Relaxed surfaces of CsPb2Cl9 (P63/mmc)

Miller indices refer to the conventional cell with roughly a = 7.2 Å, c = 17.9 Å. A slab's termination, or an adsorbate's site, needn't be the most stable one. Unless it was free, the lattice is the bulk crystal's, which may come from another functional.

A (0001) slab (18 Cl, 2 Cs and 4 Pb atoms), relaxed in r2SCAN+rVV10:
24
Lattice="7.3935 0 0 -3.6967 6.403 0 0 0 31.281" pbc="T T F"
Cl 0 2.078 8.184
Cl -1.897 5.364 8.184
Cl 1.897 5.364 8.184
Pb 0 4.269 9.245
Cs 0 0 11.149
Cl -1.689 3.294 11.147
Cl 1.689 3.294 11.147
Cl 0 6.219 11.147
Pb 0 4.269 13.049
Cl 0 2.08 14.113
Cl -1.896 5.363 14.113
Cl 1.896 5.363 14.113
Cl 1.801 1.04 17.168
Cl 5.592 1.04 17.168
Cl 3.697 4.323 17.168
Pb 3.697 2.134 18.232
Cs 0 0 20.131
Cl 3.697 0.184 20.134
Cl 2.008 3.109 20.134
Cl 5.385 3.109 20.134
Pb 3.697 2.134 22.036
Cl 1.799 1.039 23.096
Cl 5.594 1.039 23.096
Cl 3.697 4.325 23.096

A (10-10) slab (36 Cl, 4 Cs and 8 Pb atoms), relaxed in r2SCAN+rVV10:
48
Lattice="7.3935 0 0 0 17.9437 0 0 0 29.1859" pbc="T T F"
Cs 0 4.486 8.355
Cl 3.697 4.486 8.352
Cl 1.805 1.538 9.166
Cl 5.589 1.538 9.166
Cl 1.805 7.433 9.166
Cl 5.589 7.433 9.166
Pb 3.697 2.572 10.319
Pb 3.697 6.4 10.319
Cl 0 10.413 10.315
Cl 0 16.503 10.315
Cl 2.016 4.486 11.286
Cl 5.378 4.486 11.286
Cl 1.682 13.458 11.507
Cl 5.712 13.458 11.507
Pb 0 11.569 12.444
Pb 0 15.347 12.444
Cl 3.697 1.487 12.474
Cl 3.697 7.484 12.474
Cl 1.884 10.501 13.585
Cl 5.509 10.501 13.585
Cl 1.884 16.415 13.585
Cl 5.509 16.415 13.585
Cl 0 13.458 14.432
Cs 3.697 13.458 14.531
Cs 3.697 4.486 14.655
Cl 0 4.486 14.754
Cl 1.884 1.529 15.601
Cl 5.509 1.529 15.601
Cl 1.884 7.443 15.601
Cl 5.509 7.443 15.601
Pb 0 2.597 16.742
Pb 0 6.375 16.742
Cl 3.697 10.459 16.712
Cl 3.697 16.456 16.712
Cl 1.682 4.486 17.679
Cl 5.712 4.486 17.679
Cl 2.016 13.458 17.9
Cl 5.378 13.458 17.9
Cl 0 1.441 18.871
Cl 0 7.531 18.871
Pb 3.697 11.544 18.867
Pb 3.697 15.372 18.867
Cl 1.805 10.51 20.02
Cl 5.589 10.51 20.02
Cl 1.805 16.405 20.02
Cl 5.589 16.405 20.02
Cs 0 13.458 20.831
Cl 3.697 13.458 20.834

A (11-23) slab (72 Cl, 8 Cs and 16 Pb atoms), relaxed in r2SCAN+rVV10 with the first 35 atoms held:
96
Lattice="12.8059 0 0 6.403 21.0943 0 0 0 28.8776" pbc="T T F"
Pb 14.94 7.234 12.388
Cl 3.11 4.729 12.826
Cl 4.324 8.139 12.947
Cl 11.766 11.724 12.934
Cl 18.169 18.711 12.907
Cl 10.727 1.152 12.975
Cl 5.363 11.674 13.015
Cl 6.22 15.192 12.961
Cs 12.806 15.192 12.961
Cl 11.766 18.661 12.988
Cl 9.513 4.562 13.096
Pb 8.537 2.057 13.534
Pb 17.075 16.809 13.96
Cl 16.099 14.304 14.398
Cl 1.04 0.205 14.507
Cl 6.586 3.673 14.533
Cs 12.806 3.673 14.533
Cl 7.443 7.192 14.479
Cl 8.482 10.727 14.547
Cl 14.885 17.714 14.52
Cl 7.443 0.155 14.588
Cl 13.846 7.142 14.56
Cl 9.696 14.137 14.669
Pb 10.672 11.632 15.107
Pb 8.537 5.29 15.533
Cl 9.513 2.785 15.971
Cl 10.727 6.195 16.092
Cl 5.363 9.78 16.079
Cs 6.403 13.249 16.106
Cl 12.623 13.249 16.106
Cl 5.363 16.717 16.133
Cl 11.766 16.767 16.052
Cl 10.727 20.302 16.119
Cl 3.11 2.618 16.241
Cl 11.766 9.73 16.16
Cl 8.335 9.217 6.888
Cl 6.611 6.728 7.367
Cl 8.15 14.728 7.957
Cl 5.664 5.081 8.072
Cl 13.847 4.168 8.182
Cl 13.799 11.442 8.188
Cl 10.061 17.859 8.21
Cl 12.546 13.031 8.404
Cs 12.72 7.58 8.489
Pb 10.498 15.286 8.737
Pb 8.635 8.887 9.321
Cl 9.515 6.586 9.697
Cl 12.232 20.567 9.677
Cl 4.272 3.02 9.803
Cl 5.38 13.631 9.804
Cl 3.086 6.513 9.937
Cl 10.637 10.212 9.861
Cl 17.751 20.526 9.851
Cl 12.908 17.009 9.966
Cs 6.573 17.109 9.956
Cl 15.836 20.019 10.114
Pb 2.1 4.004 10.408
Pb 11.085 18.651 10.636
Cl 6.69 9.116 10.787
Cl 8.836 19.577 11.026
Cl 9.774 16.009 11.17
Cl 7.481 2.195 11.322
Cl 13.808 9.147 11.322
Cl 0.995 2.071 11.38
Cl 12.947 5.583 11.379
Cl 14.875 12.659 11.409
Cs 6.394 5.556 11.531
Cl 16.115 16.059 11.493
Pb 4.263 13.59 11.982
Pb 2.064 0.031 16.741
Pb 10.734 14.859 17.134
Cl 14.897 8.851 17.371
Cl 9.745 12.308 17.544
Cl 12.959 1.458 17.638
Cs 6.392 1.635 17.622
Cl 7.686 18.997 17.614
Cl 7.425 5.178 17.682
Cl 16.078 12.293 17.822
Cl 13.884 19.401 17.776
Cl 8.556 15.599 17.867
Pb 4.259 9.616 18.281
Pb 2.466 3.283 18.774
Cl 13.264 5.682 18.983
Cs 12.94 11.165 19.037
Cl 5.242 7.557 19.079
Cl 5.611 14.964 19.079
Cl 17.599 18.885 19.089
Cl 3.161 0.744 19.171
Cl 12.023 7.264 19.205
Cl 6.231 11.214 19.266
Cl 11.95 14.662 19.275
Cl 9.3 1.21 19.481
Cl 4.782 3.981 19.544
Pb 15.388 19.803 19.773
Pb 4.426 13.011 20.142
Cl 3.126 10.121 20.538

A (11-23) slab (72 Cl, 8 Cs and 16 Pb atoms), relaxed in r2SCAN+rVV10 with the first 35 atoms held:
96
Lattice="12.8059 0 0 6.403 21.0943 0 0 0 28.8776" pbc="T T F"
Pb 14.94 7.234 12.388
Cl 3.11 4.729 12.826
Cl 4.324 8.139 12.947
Cl 11.766 11.724 12.934
Cl 18.169 18.711 12.907
Cl 10.727 1.152 12.975
Cl 5.363 11.674 13.015
Cl 6.22 15.192 12.961
Cs 12.806 15.192 12.961
Cl 11.766 18.661 12.988
Cl 9.513 4.562 13.096
Pb 8.537 2.057 13.534
Pb 17.075 16.809 13.96
Cl 16.099 14.304 14.398
Cl 1.04 0.205 14.507
Cl 6.586 3.673 14.533
Cs 12.806 3.673 14.533
Cl 7.443 7.192 14.479
Cl 8.482 10.727 14.547
Cl 14.885 17.714 14.52
Cl 7.443 0.155 14.588
Cl 13.846 7.142 14.56
Cl 9.696 14.137 14.669
Pb 10.672 11.632 15.107
Pb 8.537 5.29 15.533
Cl 9.513 2.785 15.971
Cl 10.727 6.195 16.092
Cl 5.363 9.78 16.079
Cs 6.403 13.249 16.106
Cl 12.623 13.249 16.106
Cl 5.363 16.717 16.133
Cl 11.766 16.767 16.052
Cl 10.727 20.302 16.119
Cl 3.11 2.618 16.241
Cl 11.766 9.73 16.16
Cl 8.498 9.274 6.767
Cl 6.559 6.778 7.194
Cl 8.111 14.683 7.963
Cl 13.759 4.277 8.137
Cl 5.606 5.205 8.06
Cl 9.923 17.858 8.259
Cl 13.579 11.358 8.37
Cl 12.373 13.007 8.499
Cs 12.646 7.631 8.584
Pb 10.442 15.296 8.75
Pb 8.49 8.819 9.173
Cl 4.321 3.145 9.648
Cl 9.366 6.543 9.598
Cl 11.974 20.645 9.653
Cl 5.376 13.629 9.806
Cl 16.501 19.718 9.818
Cs 6.534 17.106 9.922
Cl 12.835 17.07 9.941
Cl 18.252 20.672 9.941
Cl 3.056 6.63 9.956
Cl 10.35 10.159 10.022
Pb 2.082 4.019 10.35
Cl 6.437 9.047 10.447
Pb 10.997 18.674 10.665
Cl 9.745 15.954 11.196
Cl 8.732 19.488 11.17
Cl 1.021 2.027 11.328
Cl 7.469 2.174 11.33
Cl 12.924 5.639 11.431
Cl 13.817 9.19 11.407
Cl 14.876 12.669 11.412
Cs 6.346 5.532 11.543
Cl 16.111 16.062 11.495
Pb 4.266 13.591 11.985
Pb 2.067 0.037 16.736
Pb 10.732 14.859 17.132
Cl 14.903 8.845 17.384
Cl 9.746 12.306 17.544
Cl 12.958 1.459 17.641
Cs 6.397 1.631 17.626
Cl 7.702 18.994 17.611
Cl 7.425 5.176 17.682
Cl 16.077 12.296 17.822
Cl 13.913 19.393 17.8
Cl 8.552 15.592 17.872
Pb 4.265 9.618 18.282
Pb 2.466 3.286 18.773
Cl 13.26 5.685 18.983
Cs 12.941 11.159 19.038
Cl 5.264 7.571 19.091
Cl 5.6 14.984 19.075
Cl 17.656 18.964 19.087
Cl 3.159 0.748 19.172
Cl 12.02 7.266 19.211
Cl 6.232 11.233 19.259
Cl 11.949 14.662 19.274
Cl 4.784 3.985 19.539
Cl 9.249 1.21 19.575
Pb 15.418 19.791 19.791
Pb 4.423 13.023 20.138
Cl 3.139 10.134 20.541

A (0001) slab (36 Cl, 4 Cs and 8 Pb atoms), relaxed in r2SCAN+rVV10 with the first 24 atoms held:
48
Lattice="7.3935 0 0 -3.6967 6.403 0 0 0 49.2246" pbc="T T F"
Cl 1.801 1.04 17.162
Cl 5.593 1.04 17.162
Cl 3.697 4.324 17.162
Pb 3.697 2.134 18.226
Cs 0 0 20.126
Cl 3.697 0.183 20.126
Cl 2.007 3.11 20.126
Cl 5.386 3.11 20.126
Pb 3.697 2.134 22.027
Cl 1.801 1.04 23.091
Cl 5.593 1.04 23.091
Cl 3.697 4.324 23.091
Cl 0 2.079 26.134
Cl -1.896 5.363 26.134
Cl 1.896 5.363 26.134
Pb 0 4.269 27.198
Cs 0 0 29.098
Cl -1.69 3.293 29.098
Cl 1.69 3.293 29.098
Cl 0 6.22 29.098
Pb 0 4.269 30.999
Cl 0 2.079 32.063
Cl -1.896 5.363 32.063
Cl 1.896 5.363 32.063
Cl 0 2.078 8.185
Cl -1.897 5.364 8.185
Cl 1.897 5.364 8.185
Pb 0 4.269 9.245
Cs 0 0 11.149
Cl -1.689 3.294 11.147
Cl 1.689 3.294 11.147
Cl 0 6.219 11.147
Pb 0 4.269 13.049
Cl 0 2.08 14.113
Cl -1.896 5.363 14.113
Cl 1.896 5.363 14.113
Cl 1.801 1.04 35.111
Cl 5.592 1.04 35.111
Cl 3.697 4.323 35.111
Pb 3.697 2.134 36.176
Cs 0 0 38.075
Cl 3.697 0.184 38.077
Cl 2.008 3.109 38.077
Cl 5.385 3.109 38.077
Pb 3.697 2.134 39.979
Cl 1.799 1.039 41.04
Cl 5.594 1.039 41.04
Cl 3.697 4.325 41.04
